Relaxed surfaces of N2H12Si6C4O13 (C2/c)

Miller indices refer to the conventional cell with roughly a = 13.6 Å, b = 4.9 Å, c = 22.5 Å, beta = 91.7°. A slab's termination, or an adsorbate's site, needn't be the most stable one. Unless it was free, the lattice is the bulk crystal's, which may come from another functional.

A (001) slab (8 C, 24 H, 4 N, 26 O and 12 Si atoms), relaxed in r2SCAN with the first 47 atoms held:
74
Lattice="4.9957 0 0 -2.4979 6.9285 0 0 0 37.884" pbc="T T F"
H 1.274 3.134 11.69
Si 3.334 0.845 12.324
O 1.806 0.326 12.489
O 3.473 2.26 13.1
O 1.806 6.696 13.064
O -1.36 4.838 13.291
Si -1.655 6.415 13.469
Si -1.177 3.456 14.101
O 0.353 3.314 14.603
O -1.379 6.837 15.001
O 2.851 3.432 15.398
Si 1.321 3.29 15.9
Si 0.843 0.331 16.533
O 1.138 1.908 16.711
O 4.304 0.051 16.937
O 0.975 4.486 16.902
O -0.691 6.42 17.512
Si 0.836 5.901 17.677
H -1.224 3.612 18.311
H 2.532 2.763 19.231
O 1.119 5.739 19.241
C 3.478 3.307 19.317
H -0.365 1.477 19.352
H 1.998 5.285 19.573
C -0.459 2.4 19.924
H 0.505 2.914 19.899
N 3.239 4.513 20.128
H -0.926 5.105 20.086
N 4.254 2.051 21.325
H 3.424 1.459 21.367
C 2.957 4.164 21.528
H 1.992 3.649 21.554
H 0.5 1.278 21.88
C -0.98 3.257 22.136
H 2.862 5.087 22.101
O 1.379 0.825 22.212
H -0.035 3.8 22.221
H 3.722 2.952 23.141
Si 1.662 0.663 23.776
O 3.189 0.143 23.94
O -1.806 6.513 24.516
O 1.523 2.078 24.551
O 1.36 4.655 24.742
Si 1.655 6.233 24.92
Si 1.177 3.273 25.552
O -0.353 3.131 26.054
O 1.379 6.655 26.452
H 1.465 3.803 6.868
H 2.529 2.77 7.82
H 0.26 1.814 7.869
C 1.68 3.46 7.883
H -0.397 3.359 8.434
C 0.483 2.709 8.456
H 1.389 5.336 8.624
N 2.089 4.604 8.693
H 1.492 1.661 9.894
N 0.703 2.308 9.855
C 2.249 4.237 10.101
H 3.13 3.596 10.186
H -0.545 1.514 10.422
C 1.058 3.481 10.678
H 0.182 4.135 10.728
H 2.44 5.143 10.677
O 3.612 1.002 10.757
O 2.148 3.254 26.847
Si 3.675 3.106 27.353
Si 4.163 0.153 27.98
O 3.855 1.723 28.158
O -0.975 4.301 28.359
O -1.792 6.797 28.366
O 0.714 6.227 28.965
Si -0.817 5.725 29.094
O -1.102 5.604 30.68
H 3.014 5.362 30.972

A (101) slab (16 C, 48 H, 8 N, 52 O and 24 Si atoms), relaxed in r2SCAN with the first 64 atoms held:
148
Lattice="4.9957 0 0 0 26.9592 0 0 0 24.9719" pbc="T T F"
C 4.016 10.442 10.265
H 1.992 11.143 10.292
C 3.478 23.921 10.265
H 0.505 24.623 10.292
O 3.189 2.558 10.514
O 1.523 7.768 10.538
H 3.722 9.426 10.537
O 4.304 16.038 10.514
O 0.975 21.247 10.538
H 3.772 22.906 10.537
H 0.5 0.209 10.636
H 1.998 13.689 10.636
O 0.691 3.342 10.685
Si 4.153 3.834 10.71
C 2.957 11.436 10.715
O 1.806 16.822 10.685
Si 3.34 17.313 10.71
C 4.537 24.916 10.715
O 1.379 0.731 10.847
H 4.961 10.656 10.772
H 4.069 13.158 10.754
O 1.119 14.21 10.847
H 2.532 24.135 10.772
H 3.424 26.638 10.754
H 2.862 11.437 11.802
H 4.631 24.917 11.802
O 3.858 4.514 12.144
Si 1.177 7.548 12.082
O 3.636 17.994 12.144
Si 1.321 21.027 12.082
O 4.643 7.046 12.226
O 2.851 20.526 12.226
O 2.145 6.433 12.746
O 0.353 19.913 12.746
O 1.36 8.965 12.828
O 1.138 22.445 12.828
Si 3.675 5.932 12.89
Si 3.819 19.412 12.89
H 0.365 2.043 13.17
H 2.133 15.522 13.17
O 3.877 12.749 14.125
O 3.617 26.228 14.125
H 1.571 0.322 14.218
H 2.463 2.824 14.2
H 0.926 13.801 14.218
H 0.035 16.304 14.2
C 0.459 2.043 14.257
Si 1.655 9.646 14.262
O 3.189 10.137 14.287
H 2.998 13.27 14.336
C 2.039 15.523 14.257
Si 0.843 23.125 14.262
O 4.304 23.617 14.287
H 4.496 26.75 14.336
H 1.224 4.053 14.435
O 4.021 5.712 14.434
H 1.274 17.533 14.435
O 3.473 19.192 14.434
O 0.691 10.921 14.458
O 1.806 24.401 14.458
H 4.49 2.337 14.68
C 1.518 3.038 14.707
H 3.003 15.816 14.68
C 0.98 16.517 14.707
O 4.439 1.841 6.555
O 3.055 15.32 6.555
H 4.687 11.879 7.302
H 2.807 25.358 7.302
Si 0.116 2.851 7.46
O 4.62 4.406 7.471
Si 2.382 16.33 7.46
O 2.874 17.885 7.471
O 1.578 9.014 8.244
O 0.92 22.493 8.244
O 3.141 6.921 8.271
H 3.493 10.12 8.32
H 2.561 12.624 8.3
O 4.353 20.401 8.271
H 4 23.599 8.32
H 4.933 26.103 8.3
Si 4.262 5.744 8.404
C 4.572 11.86 8.387
Si 3.232 19.223 8.404
C 2.921 25.34 8.387
H 3.717 0.379 8.516
O 1.283 2.38 8.503
O 0.67 6.47 8.464
H 0.729 9.527 8.453
H 3.777 13.859 8.516
O 1.214 15.86 8.503
O 1.828 19.95 8.464
H 1.769 23.007 8.453
N 4.304 10.481 8.821
H 0.53 12.166 8.827
C 3.498 12.848 8.817
N 3.189 23.96 8.821
H 1.968 25.645 8.827
C 3.996 26.327 8.817
Si 1.757 7.566 8.912
Si 0.741 21.046 8.912
O 3.752 5.018 9.732
O 3.742 18.497 9.732
Si 1.642 2.162 10.126
Si 0.856 15.641 10.126
N 3.24 12.811 10.27
N 4.254 26.291 10.27
N 0.742 0.668 14.702
N 1.756 14.148 14.702
Si 4.14 11.318 14.846
Si 3.353 24.798 14.846
O 1.254 8.462 15.24
O 1.244 21.941 15.24
H 3.028 1.314 16.145
Si 4.255 5.914 16.06
H 4.465 14.793 16.145
Si 3.239 19.393 16.06
C 1 0.632 16.155
N 1.807 2.999 16.151
C 1.498 14.111 16.155
N 0.691 16.479 16.151
H 3.227 3.952 16.519
O 3.168 7.01 16.508
O 3.781 11.099 16.469
H 1.219 13.1 16.456
H 4.267 17.432 16.519
O 4.326 20.489 16.508
O 3.712 24.579 16.469
H 1.279 26.58 16.456
C 2.075 1.619 16.585
Si 1.764 7.736 16.568
C 0.423 15.099 16.585
Si 0.734 21.215 16.568
H 0.063 0.856 16.672
H 0.995 3.36 16.652
O 4.076 4.466 16.728
O 0.643 6.558 16.701
H 2.435 14.335 16.672
H 1.503 16.839 16.652
O 3.418 17.945 16.728
O 1.855 20.038 16.701
O 2.122 9.074 17.501
Si 2.614 10.629 17.512
O 0.376 22.554 17.501
Si 4.88 24.108 17.512
H 2.189 1.601 17.669
H 0.309 15.08 17.669
O 1.941 11.639 18.417
O 0.557 25.119 18.417

A (100) slab (16 C, 48 H, 8 N, 52 O and 24 Si atoms), relaxed in r2SCAN with the first 56 atoms held:
148
Lattice="4.9957 0 0 0 22.9056 0 0 0 27.1271" pbc="T T F"
O 3.877 1.359 11.278
O 1.119 12.812 11.278
Si 4.159 2.925 11.415
Si 0.836 14.378 11.415
O 0.691 3.098 11.932
Si 1.655 7.141 11.862
O 4.304 14.551 11.932
Si 3.34 18.594 11.862
O 3.189 7.55 12.136
O 1.806 19.003 12.136
O 1.379 5.616 12.309
O 3.617 17.069 12.309
O 3.189 3.682 12.481
O 1.806 15.135 12.481
O 0.691 8.134 12.686
O 4.304 19.587 12.686
Si 1.655 4.091 12.755
Si 3.34 15.544 12.755
Si 4.159 8.307 13.202
Si 0.836 19.76 13.202
O 3.877 9.873 13.339
O 1.119 21.326 13.339
H 2.998 10.212 13.788
H 1.998 21.665 13.788
H 2.862 1.29 13.945
H 2.133 12.743 13.945
H 0.926 10.728 13.96
H 4.069 22.181 13.96
O 1.36 3.938 14.335
O 3.636 15.391 14.335
O 4.021 7.554 14.629
N 1.756 10.779 14.551
O 0.975 19.007 14.629
N 3.239 22.232 14.551
C 2.957 0.733 14.878
C 2.039 12.185 14.878
H 4.961 1.431 15.23
H 0.035 12.884 15.23
H 1.992 0.766 15.392
H 3.003 12.219 15.392
H 1.224 8.978 15.481
H 3.772 20.431 15.481
Si 1.177 4.77 15.704
O 2.145 6.068 15.707
Si 3.819 16.223 15.704
O 2.851 17.521 15.707
C 4.016 1.354 15.775
O 4.643 5.275 15.838
Si 3.675 6.572 15.841
C 1.518 9.988 15.77
C 0.98 12.807 15.775
O 0.353 16.727 15.838
Si 1.321 18.025 15.841
C 3.478 21.441 15.77
H 3.722 2.365 16.064
H 1.274 13.818 16.064
H 4.564 11.297 6.715
H 0.431 22.75 6.715
O 3.801 3.733 7.415
O 1.194 15.185 7.415
H 3.469 9.348 7.492
H 1.527 20.801 7.492
O 1.538 7.646 7.729
H 0.747 8.206 7.706
O 3.458 19.099 7.729
H 4.249 19.659 7.706
C 4.499 11.127 7.789
C 0.496 22.58 7.789
H 2.499 0.519 7.866
H 2.497 11.972 7.866
N 4.22 9.731 8.061
N 0.776 21.184 8.061
H 0.468 11.38 8.237
H 4.528 22.832 8.237
H 1.225 1.663 8.288
H 3.771 13.115 8.288
C 1.556 0.63 8.405
C 3.439 12.082 8.405
Si 4.106 4.621 8.68
O 0.61 5.269 8.729
Si 0.89 16.074 8.68
O 4.386 16.721 8.729
O 3.138 5.938 8.892
Si 1.63 6.491 8.874
O 1.857 17.391 8.892
Si 3.365 17.944 8.874
C 3.999 9.456 9.464
H 1.961 10.143 9.527
C 0.997 20.909 9.464
H 3.034 21.596 9.527
H 3.727 8.411 9.597
H 1.269 19.864 9.597
N 1.777 0.325 9.812
N 3.219 11.778 9.812
O 3.963 3.7 10.033
H 4.924 9.64 10.016
C 2.9 10.376 10.035
O 1.033 15.153 10.033
H 0.072 21.093 10.016
C 2.096 21.828 10.035
O 1.352 7.279 10.295
O 3.643 18.732 10.295
H 0.966 0.597 10.368
H 4.029 12.05 10.368
H 3.115 1.08 10.696
H 1.88 12.533 10.696
H 2.781 10.196 11.103
H 2.215 21.649 11.103
H 4.492 10.606 16.055
H 0.504 22.059 16.055
H 2.457 9.929 16.33
H 2.539 21.382 16.33
C 0.428 10.613 16.627
C 4.568 22.065 16.627
O 1.536 3.83 16.946
O 3.46 15.283 16.946
N 4.271 0.552 16.984
N 0.725 12.005 16.984
O 3.868 7.379 17.245
O 1.128 18.832 17.245
H 3.459 0.581 17.603
H 0.261 10.064 17.554
H 1.536 12.034 17.603
H 4.734 21.517 17.554
H 0.461 1.075 17.668
H 4.535 12.528 17.668
O 1.394 1.424 18.075
O 3.602 12.877 18.075
Si 1.683 2.96 18.303
Si 3.313 14.413 18.303
O 3.227 3.115 18.822
Si 4.159 7.155 18.81
O 1.769 14.568 18.822
Si 0.836 18.607 18.81
O 3.899 5.635 19.247
O 0.706 7.541 19.159
O 1.097 17.087 19.247
O 4.29 18.994 19.159
O 0.743 3.713 19.423
O 4.252 15.166 19.423
O 3.174 8.142 19.644
Si 1.696 8.745 19.553
O 1.821 19.594 19.644
Si 3.3 20.198 19.553
Si 4.193 4.088 19.667
Si 0.803 15.541 19.667
O 1.293 10.184 19.766
O 3.702 21.637 19.766

A (10-1) slab (16 C, 48 H, 8 N, 52 O and 24 Si atoms), relaxed in r2SCAN with the first 74 atoms held:
148
Lattice="4.9957 0 0 0 26.5815 0 0 0 28.4624" pbc="T T F"
O 3.858 2.399 11.373
O 0.691 6.627 11.379
H 0.365 9.432 11.376
O 3.636 15.69 11.373
O 1.806 19.918 11.379
H 2.133 22.723 11.376
N 0.741 11.423 11.883
N 1.756 24.714 11.883
H 1.224 0.155 12.028
H 1.274 13.446 12.028
O 3.189 6.84 12.152
O 4.304 20.13 12.152
H 1.571 11.159 12.414
H 0.926 24.45 12.414
Si 1.662 6.718 12.683
Si 0.836 20.008 12.683
H 4.496 11.509 12.83
H 2.998 24.8 12.83
Si 3.675 2.395 12.975
Si 3.819 15.686 12.975
O 2.145 2.756 13.352
O 3.617 11.565 13.389
O 0.353 16.047 13.352
O 3.877 24.856 13.389
O 4.021 0.926 13.497
O 1.523 5.331 13.509
O 3.473 14.216 13.497
O 0.975 18.622 13.509
O 1.379 7.983 13.617
O 1.119 21.273 13.617
O 4.643 3.501 13.654
O 2.851 16.792 13.654
Si 1.177 3.862 14.031
Si 1.321 17.152 14.031
H 0.5 8.038 14.176
H 1.998 21.329 14.176
Si 3.334 12.83 14.322
Si 4.159 26.121 14.322
H 3.424 8.389 14.592
H 4.069 21.68 14.592
O 1.806 12.708 14.853
O 0.691 25.999 14.853
H 3.722 6.102 14.977
H 3.772 19.393 14.977
N 4.254 8.125 15.123
N 3.239 21.415 15.123
O 1.36 3.858 15.633
H 4.631 10.116 15.63
O 4.304 12.921 15.627
O 1.138 17.149 15.633
H 2.862 23.407 15.63
O 3.189 26.211 15.627
C 4.016 6.814 15.751
C 3.478 20.105 15.751
C 4.537 9.154 16.135
Si 0.843 13.127 16.074
C 2.957 22.445 16.135
Si 1.655 26.417 16.074
H 4.961 6.464 16.176
H 2.532 19.755 16.176
H 1.992 7.116 16.384
H 0.505 20.407 16.384
O 1.379 1.37 16.488
O 1.119 14.661 16.488
H 0.505 8.915 16.591
H 1.992 22.206 16.591
C 2.957 6.877 16.841
H 2.532 9.567 16.8
C 4.537 20.168 16.841
H 4.961 22.858 16.8
Si 1.655 2.904 16.901
Si 0.843 16.195 16.901
C 3.478 9.217 17.224
C 4.016 22.508 17.224
H 1.062 5.027 7.764
H 1.436 18.318 7.764
O 1.871 5.408 8.119
O 0.627 18.698 8.119
H 1.336 11.802 8.615
H 1.162 25.093 8.615
H 1.49 9.536 9.124
H 1.008 22.827 9.124
O 3.761 3.728 9.151
O 3.732 17.019 9.151
N 2.054 11.542 9.283
N 0.444 24.832 9.283
Si 2.478 4.732 9.465
Si 0.02 18.023 9.465
H 0.114 0.257 9.758
H 2.384 13.547 9.758
C 1.701 10.27 9.904
C 0.797 23.561 9.904
O 1.272 3.704 10.08
O 1.226 16.995 10.08
H 4.612 10.642 10.307
C 2.214 12.6 10.275
H 2.882 23.932 10.307
C 0.283 25.891 10.275
Si 4.682 3.498 10.489
H 2.57 9.911 10.467
Si 2.811 16.789 10.489
H 4.924 23.202 10.467
H 0.144 13.061 10.723
H 2.354 26.351 10.723
C 0.52 10.383 10.866
H 3.11 12.382 10.862
C 1.978 23.674 10.866
H 4.384 25.673 10.862
Si 4.118 6.153 11.063
Si 3.375 19.443 11.063
C 1.041 12.719 11.247
C 1.457 26.009 11.247
O 4.351 4.655 11.536
O 3.143 17.945 11.536
H 2.886 5.917 17.35
O 1.184 12.17 17.301
H 4.608 19.207 17.35
O 1.314 25.461 17.301
O 3.169 3.175 17.361
O 4.325 16.465 17.361
N 3.295 7.915 17.761
N 4.198 21.206 17.761
H 3.816 9.895 18.006
H 3.678 23.186 18.006
O 0.627 3.267 18.085
O 1.871 16.558 18.085
O 4.19 1.034 18.537
Si 4.182 2.658 18.545
O 3.303 14.325 18.537
Si 3.311 15.949 18.545
H 3.782 7.683 18.616
H 3.711 20.974 18.616
O 1.018 10.027 18.754
Si 1.009 11.612 18.83
O 1.48 23.317 18.754
Si 1.488 24.903 18.83
O 4.646 12.222 19.442
O 2.848 25.513 19.442
O 2.164 12.25 19.762
Si 3.441 13.242 19.774
O 0.334 25.541 19.762
Si 4.053 26.532 19.774
O 3.744 3.258 19.967
O 3.75 16.549 19.967
H 3.701 2.582 20.674
H 3.792 15.873 20.674
O 3.847 0.752 21.133
O 3.646 14.042 21.133

A (10-1) slab (16 C, 48 H, 8 N, 52 O and 24 Si atoms), relaxed in r2SCAN with the first 74 atoms held:
148
Lattice="4.9957 0 0 0 26.5815 0 0 0 28.4624" pbc="T T F"
O 3.858 2.399 11.373
O 0.691 6.627 11.379
H 0.365 9.432 11.376
O 3.636 15.69 11.373
O 1.806 19.918 11.379
H 2.133 22.723 11.376
N 0.741 11.423 11.883
N 1.756 24.714 11.883
H 1.224 0.155 12.028
H 1.274 13.446 12.028
O 3.189 6.84 12.152
O 4.304 20.13 12.152
H 1.571 11.159 12.414
H 0.926 24.45 12.414
Si 1.662 6.718 12.683
Si 0.836 20.008 12.683
H 4.496 11.509 12.83
H 2.998 24.8 12.83
Si 3.675 2.395 12.975
Si 3.819 15.686 12.975
O 2.145 2.756 13.352
O 3.617 11.565 13.389
O 0.353 16.047 13.352
O 3.877 24.856 13.389
O 4.021 0.926 13.497
O 1.523 5.331 13.509
O 3.473 14.216 13.497
O 0.975 18.622 13.509
O 1.379 7.983 13.617
O 1.119 21.273 13.617
O 4.643 3.501 13.654
O 2.851 16.792 13.654
Si 1.177 3.862 14.031
Si 1.321 17.152 14.031
H 0.5 8.038 14.176
H 1.998 21.329 14.176
Si 3.334 12.83 14.322
Si 4.159 26.121 14.322
H 3.424 8.389 14.592
H 4.069 21.68 14.592
O 1.806 12.708 14.853
O 0.691 25.999 14.853
H 3.722 6.102 14.977
H 3.772 19.393 14.977
N 4.254 8.125 15.123
N 3.239 21.415 15.123
O 1.36 3.858 15.633
H 4.631 10.116 15.63
O 4.304 12.921 15.627
O 1.138 17.149 15.633
H 2.862 23.407 15.63
O 3.189 26.211 15.627
C 4.016 6.814 15.751
C 3.478 20.105 15.751
C 4.537 9.154 16.135
Si 0.843 13.127 16.074
C 2.957 22.445 16.135
Si 1.655 26.417 16.074
H 4.961 6.464 16.176
H 2.532 19.755 16.176
H 1.992 7.116 16.384
H 0.505 20.407 16.384
O 1.379 1.37 16.488
O 1.119 14.661 16.488
H 0.505 8.915 16.591
H 1.992 22.206 16.591
C 2.957 6.877 16.841
H 2.532 9.567 16.8
C 4.537 20.168 16.841
H 4.961 22.858 16.8
Si 1.655 2.904 16.901
Si 0.843 16.195 16.901
C 3.478 9.217 17.224
C 4.016 22.508 17.224
H 1.066 5.031 7.763
H 1.432 18.321 7.763
O 1.872 5.413 8.121
O 0.626 18.704 8.121
H 1.308 11.81 8.611
H 1.19 25.101 8.611
H 1.468 9.542 9.114
H 1.03 22.833 9.114
O 3.76 3.728 9.151
O 3.734 17.019 9.151
N 2.031 11.549 9.273
N 0.467 24.84 9.273
Si 2.478 4.733 9.467
Si 0.02 18.023 9.467
H 0.132 0.262 9.751
H 2.366 13.553 9.751
C 1.686 10.275 9.894
C 0.812 23.566 9.894
O 1.271 3.704 10.078
O 1.227 16.995 10.078
H 4.6 10.642 10.316
C 2.201 12.604 10.266
H 2.893 23.933 10.316
C 0.297 25.895 10.266
H 2.56 9.916 10.447
H 4.934 23.207 10.447
Si 4.681 3.499 10.489
Si 2.812 16.789 10.489
H 0.134 13.063 10.732
H 2.364 26.353 10.732
H 3.101 12.384 10.845
H 4.393 25.675 10.845
C 0.514 10.385 10.867
C 1.984 23.675 10.867
Si 4.118 6.153 11.063
Si 3.375 19.444 11.063
C 1.035 12.72 11.248
C 1.463 26.01 11.248
O 4.351 4.655 11.535
O 3.143 17.946 11.535
H 2.885 5.916 17.349
O 1.183 12.165 17.298
H 4.608 19.207 17.349
O 1.315 25.456 17.298
O 3.169 3.175 17.36
O 4.325 16.466 17.36
N 3.294 7.915 17.762
N 4.2 21.206 17.762
H 3.805 9.899 18.006
H 3.689 23.19 18.006
O 0.628 3.269 18.085
O 1.87 16.56 18.085
O 4.193 1.036 18.53
Si 4.183 2.659 18.544
O 3.3 14.327 18.53
Si 3.311 15.949 18.544
H 3.779 7.683 18.617
H 3.714 20.974 18.617
O 1.071 10.029 18.758
Si 0.975 11.615 18.828
O 1.427 23.319 18.758
Si 1.523 24.906 18.828
O 4.54 12.137 19.355
O 2.954 25.428 19.355
O 2.06 12.33 19.788
Si 3.409 13.22 19.751
O 0.437 25.62 19.788
Si 4.085 26.511 19.751
O 3.746 3.257 19.968
O 3.748 16.547 19.968
H 3.67 2.579 20.669
H 3.823 15.869 20.669
O 3.79 0.73 21.099
O 3.704 14.02 21.099
